Relaxed surfaces of BaSnN2 (R-3m)

Miller indices refer to the conventional cell with roughly a = 3.5 Å, c = 17.8 Å. A slab's termination, or an adsorbate's site, needn't be the most stable one. Unless it was free, the lattice is the bulk crystal's, which may come from another functional.

A (11-23) slab (7 Ba, 14 N and 7 Sn atoms), relaxed in r2SCAN with the first 10 atoms held:
28
Lattice="6.0035 0 0 -1.0006 6.3602 0 0 0 26.9542" pbc="T T F"
N 2.001 0.885 11.753
Sn 4.002 2 12.069
N 0 3.114 12.384
Ba 2.001 4.943 12.902
N 5.003 0.413 13.42
Sn 1.001 1.527 13.736
N 3.002 2.642 14.052
Ba 5.003 4.471 14.57
N 1.001 6.301 15.088
Sn 4.002 1.055 15.404
Ba 0.009 0.929 7.387
N 4.468 4.928 8.328
N 2 1.98 8.553
Sn 3.765 3.069 8.966
Ba 2.029 5.873 9.069
N 5.043 1.592 9.888
Sn 1.084 2.381 10.591
N 2.882 3.678 10.776
Ba 4.987 5.51 11.071
N -0.041 2.129 15.645
Ba 1.95 3.938 16.489
N 4.052 5.736 16.705
Sn 0.952 0.639 17.09
N 2.979 1.766 17.227
Sn 3.948 0.317 18.336
N 1.181 5.528 18.439
N 5.718 1.296 18.845
Ba 5.182 3.808 18.89

A (11-26) slab (14 Ba, 28 N and 14 Sn atoms), relaxed in r2SCAN with the first 20 atoms held:
56
Lattice="6.0035 0 0 -2.0012 14.0658 0 0 0 26.3557" pbc="T T F"
N 0 0.254 11.487
N 2.001 7.287 11.487
N 1.001 4.417 11.853
N 3.002 11.45 11.853
Ba 2.001 1.908 12.424
Sn 3.002 5.425 12.424
Ba 4.002 8.941 12.424
Sn -1.001 12.458 12.424
N 5.003 6.433 12.995
N 1.001 13.466 12.995
N 4.002 3.563 13.361
N 0 10.595 13.361
Ba 5.003 1.054 13.932
Sn 0 4.571 13.932
Ba 1.001 8.087 13.932
Sn 2.001 11.604 13.932
N 2.001 5.579 14.503
N 4.002 12.612 14.503
N 1.001 2.708 14.869
N 3.002 9.741 14.869
Ba 1.393 13.851 7.733
Sn 0.277 7.61 8.027
Ba 2.651 4.398 8.062
Ba 3.982 10.256 8.355
N 2.099 8.654 8.509
N 1.05 5.923 9.022
N 2.918 12.69 9.084
N 3.074 1.91 9.315
N 1.872 2.055 9.34
Sn -1.382 13.817 9.529
Sn 3.044 7.154 9.698
N -0.987 8.159 9.883
N 4.01 5.31 10.247
N 0.079 12.475 10.235
Ba 5.366 3.032 10.423
Ba 0.974 9.97 10.596
Sn 0.053 6.208 10.994
Sn 2.044 13.116 11.111
Sn -0.948 10.919 15.25
Sn 2.844 3.909 15.465
Ba 4.012 7.247 15.936
N 1.079 11.879 15.855
N 4.87 4.675 16.015
Ba 1.902 0.184 16.218
N -0.229 9.344 16.445
N 4.721 1.355 16.611
Sn -0.059 2.97 16.664
Sn 1.798 9.97 16.671
N 1.767 3.802 17.361
N 2.197 7.886 17.603
Ba 0.702 5.862 18.122
Ba 2.652 13.336 18.214
N -0.921 13.043 18.309
N 2.396 10.612 18.611
Ba -0.59 10.759 18.922
Sn 2.54 8.719 19.428

A (11-26) slab (14 Ba, 28 N and 14 Sn atoms), relaxed in r2SCAN with the first 20 atoms held:
56
Lattice="6.0035 0 0 -2.0012 14.0658 0 0 0 26.3557" pbc="T T F"
N 0 0.254 11.487
N 2.001 7.287 11.487
N 1.001 4.417 11.853
N 3.002 11.45 11.853
Ba 2.001 1.908 12.424
Sn 3.002 5.425 12.424
Ba 4.002 8.941 12.424
Sn -1.001 12.458 12.424
N 5.003 6.433 12.995
N 1.001 13.466 12.995
N 4.002 3.563 13.361
N 0 10.595 13.361
Ba 5.003 1.054 13.932
Sn 0 4.571 13.932
Ba 1.001 8.087 13.932
Sn 2.001 11.604 13.932
N 2.001 5.579 14.503
N 4.002 12.612 14.503
N 1.001 2.708 14.869
N 3.002 9.741 14.869
Ba 1.418 13.893 7.72
Ba 2.648 4.407 8.046
Sn 0.276 7.608 8.027
Ba 3.98 10.263 8.358
N 2.104 8.647 8.51
N 1.046 5.917 9.024
N 2.903 12.7 9.09
N 3.074 1.944 9.302
N 1.871 2.075 9.347
Sn -1.376 13.81 9.528
Sn 3.048 7.152 9.7
N -0.985 8.159 9.886
N 4.008 5.309 10.253
N 0.063 12.461 10.264
Ba 5.375 3.035 10.402
Ba 0.977 9.968 10.595
Sn 0.054 6.209 10.994
Sn 2.043 13.114 11.108
Sn -0.954 10.904 15.246
Sn 2.848 3.914 15.453
Ba 4.012 7.241 15.938
N 1.072 11.868 15.858
N 4.876 4.661 16.017
Ba 1.823 0.14 16.217
N -0.23 9.326 16.436
N 4.867 1.284 16.655
Sn -0.028 2.973 16.675
Sn 1.791 9.963 16.674
N 1.797 3.813 17.355
N 2.199 7.883 17.603
Ba 0.711 5.865 18.125
Ba 2.561 13.325 18.246
N -0.912 12.992 18.32
N 2.387 10.603 18.617
Ba -0.626 10.747 18.922
Sn 2.523 8.712 19.436

A (10-11) slab (10 Ba, 20 N and 10 Sn atoms), relaxed in r2SCAN:
40
Lattice="6.4384 0 0 1.866 6.6763 0 0 0 30.6119" pbc="T T F"
Ba 3.937 6.05 6.846
N 2.943 0.864 8.543
N 3.901 4.354 8.565
Sn 4.284 2.388 9.63
Sn 5.288 5.714 9.771
N 5.094 0.384 10.377
Ba 1.043 1.511 10.376
N 6.008 3.709 10.399
Ba 2.009 4.831 10.434
N 3.352 2.639 11.54
N 4.302 5.999 11.606
Sn 4.209 0.633 12.476
Sn 5.144 3.951 12.478
N 5.866 1.958 13.169
N 6.809 5.297 13.17
Ba 1.851 3.077 13.715
Ba 2.78 6.428 13.738
N 3.368 0.863 14.529
N 4.297 4.192 14.519
Sn 5.085 2.178 15.306
Sn 6.018 5.516 15.306
N 5.874 0.164 16.093
N 6.802 3.492 16.083
Ba 1.881 1.279 16.897
Ba 2.817 4.604 16.874
N 4.304 2.397 17.443
N 5.227 5.735 17.442
Sn 5.026 0.404 18.134
Sn 5.961 3.722 18.136
N 7.735 5.032 19.006
N 6.818 1.716 19.072
N 4.163 0.647 20.213
Ba 2.688 2.844 20.236
N 5.076 3.972 20.235
Ba 3.589 6.201 20.178
Sn 6.748 5.317 20.841
Sn 5.886 1.967 20.982
N 6.27 0.001 22.047
N 7.227 3.492 22.069
Ba 1.661 4.982 23.766

A (10-14) slab (6 Ba, 12 N and 6 Sn atoms), relaxed in r2SCAN:
24
Lattice="3.4661 0 0 0 7.3121 0 0 0 28.7672" pbc="T T F"
Ba 1.733 2.262 7.63
N 0 4.536 7.986
N 0 0.222 8.262
Sn 1.733 5.983 8.319
N 1.733 6.177 10.467
Sn 0 0.417 10.562
N 1.733 1.865 10.636
Ba 0 3.872 10.583
N 0 0.574 12.888
Ba 1.733 5.736 13.054
Sn 1.733 2.029 13.168
N 0 3.56 13.348
N 1.733 2.109 15.419
Sn 0 3.64 15.599
Ba 0 7.245 15.713
N 1.733 5.095 15.879
N 0 3.804 18.131
Ba 1.733 1.797 18.185
Sn 1.733 5.252 18.205
N 0 6.804 18.3
Sn 0 6.998 20.448
N 1.733 5.447 20.506
N 1.733 1.133 20.781
Ba 0 3.407 21.137

A (11-23) slab (21 Ba, 42 N and 21 Sn atoms), relaxed in r2SCAN with the first 36 atoms held:
84
Lattice="6.0035 0 0 -3.0017 19.0805 0 0 0 27.9903" pbc="T T F"
N 2.001 0.885 11.753
N 1.001 7.245 11.753
N 0 13.605 11.753
Sn 4.002 2 12.069
Sn 3.002 8.36 12.069
Sn 2.001 14.72 12.069
N 0 3.114 12.384
N -1.001 9.474 12.384
N -2.001 15.834 12.384
Ba 2.001 4.943 12.902
Ba 1.001 11.304 12.902
Ba 0 17.664 12.902
N 5.003 0.413 13.42
N 4.002 6.773 13.42
N 3.002 13.133 13.42
Sn 1.001 1.527 13.736
Sn 0 7.887 13.736
Sn -1.001 14.248 13.736
N 3.002 2.642 14.052
N 2.001 9.002 14.052
N 1.001 15.362 14.052
Ba 5.003 4.471 14.57
Ba 4.002 10.831 14.57
Ba 3.002 17.192 14.57
N 1.001 6.301 15.088
N 0 12.661 15.088
N -1.001 19.021 15.088
Sn 4.002 1.055 15.404
Sn 3.002 7.415 15.404
Sn 2.001 13.775 15.404
N 0 2.17 15.719
N -1.001 8.53 15.719
N -2.001 14.89 15.719
Ba 2.001 3.999 16.237
Ba 1.001 10.359 16.237
Ba 0 16.719 16.237
Ba 0.285 2.885 6.839
Ba -0.069 8.889 6.844
N 2.261 8.426 7.448
N 4.759 4.343 8.149
Ba 2.603 5.994 8.438
N 1.844 1.863 8.596
Ba -0.144 18.342 8.663
Sn 2.289 15.564 8.873
Sn 3.693 2.784 9.016
Sn 3.195 9.254 9.034
N -0.845 10.128 9.03
Ba 0.984 12.333 9.065
N -1.882 16.576 9.232
N 4.964 1.494 10.105
N 2.909 13.954 10.126
N 3.965 7.659 10.205
Sn 1.042 2.32 10.582
Sn -0.036 8.806 10.617
N 1.95 10.022 10.616
Sn -0.994 15.268 10.633
N 0.996 16.272 10.637
N 2.847 3.677 10.738
Ba -0.84 5.365 10.772
Ba 2.917 18.24 10.99
Ba 4.039 11.901 11.079
N 2.029 18.492 16.63
N 3.142 12.041 16.749
N 4.032 5.883 16.799
Sn 0.025 6.979 16.849
Sn -1.038 13.513 16.969
Sn 0.954 0.595 17.09
N 2.021 8.196 17.246
N 3 1.836 17.278
N 1.023 14.291 17.271
Sn 3.924 0.216 18.3
N -0.819 18.183 18.297
N 0.87 5.728 18.436
Sn 2.809 6.622 18.401
Ba 5.046 3.371 18.525
Sn 2.244 13.022 18.518
Ba 3.639 9.909 18.847
N -1.957 14.064 18.77
N 5.704 1.058 18.941
Ba 3.319 16.529 18.909
N 3.829 7.39 19.95
N 1.208 10.115 20.257
N 0.108 9.924 20.448
Ba 0.096 6.953 20.627

A (11-23) slab (21 Ba, 42 N and 21 Sn atoms), relaxed in r2SCAN with the first 36 atoms held:
84
Lattice="6.0035 0 0 -3.0017 19.0805 0 0 0 27.9903" pbc="T T F"
N 2.001 0.885 11.753
N 1.001 7.245 11.753
N 0 13.605 11.753
Sn 4.002 2 12.069
Sn 3.002 8.36 12.069
Sn 2.001 14.72 12.069
N 0 3.114 12.384
N -1.001 9.474 12.384
N -2.001 15.834 12.384
Ba 2.001 4.943 12.902
Ba 1.001 11.304 12.902
Ba 0 17.664 12.902
N 5.003 0.413 13.42
N 4.002 6.773 13.42
N 3.002 13.133 13.42
Sn 1.001 1.527 13.736
Sn 0 7.887 13.736
Sn -1.001 14.248 13.736
N 3.002 2.642 14.052
N 2.001 9.002 14.052
N 1.001 15.362 14.052
Ba 5.003 4.471 14.57
Ba 4.002 10.831 14.57
Ba 3.002 17.192 14.57
N 1.001 6.301 15.088
N 0 12.661 15.088
N -1.001 19.021 15.088
Sn 4.002 1.055 15.404
Sn 3.002 7.415 15.404
Sn 2.001 13.775 15.404
N 0 2.17 15.719
N -1.001 8.53 15.719
N -2.001 14.89 15.719
Ba 2.001 3.999 16.237
Ba 1.001 10.359 16.237
Ba 0 16.719 16.237
Ba 0.291 2.923 6.836
Ba -0.066 8.866 6.847
N 2.284 8.462 7.433
N 4.753 4.349 8.152
Ba 2.628 6.008 8.405
N 1.84 1.867 8.594
Ba -0.146 18.357 8.671
Sn 2.291 15.564 8.871
Sn 3.691 2.786 9.016
Sn 3.202 9.261 9.038
N -0.84 10.136 9.03
Ba 0.973 12.337 9.08
N -1.881 16.578 9.231
N 4.961 1.492 10.106
N 2.915 13.952 10.12
N 3.969 7.664 10.202
Sn 1.042 2.32 10.581
Sn -0.035 8.809 10.62
N 1.949 10.025 10.615
Sn -0.995 15.269 10.632
N 0.999 16.265 10.635
N 2.849 3.675 10.741
Ba -0.84 5.364 10.773
Ba 2.916 18.242 10.993
Ba 4.034 11.904 11.092
N 2.03 18.493 16.629
N 3.14 12.048 16.744
N 4.031 5.882 16.796
Sn 0.025 6.98 16.849
Sn -1.038 13.516 16.97
Sn 0.954 0.597 17.091
N 2.022 8.193 17.239
N 3 1.836 17.276
N 1.022 14.293 17.269
Sn 3.925 0.218 18.299
N -0.819 18.185 18.297
N 0.867 5.727 18.432
Sn 2.806 6.62 18.399
Ba 5.043 3.377 18.532
Sn 2.246 13.026 18.519
Ba 3.639 9.906 18.847
N -1.956 14.073 18.766
N 5.704 1.062 18.938
Ba 3.322 16.533 18.917
N 3.815 7.381 19.956
N 1.229 10.134 20.24
N 0.121 9.909 20.332
Ba 0.092 6.967 20.623
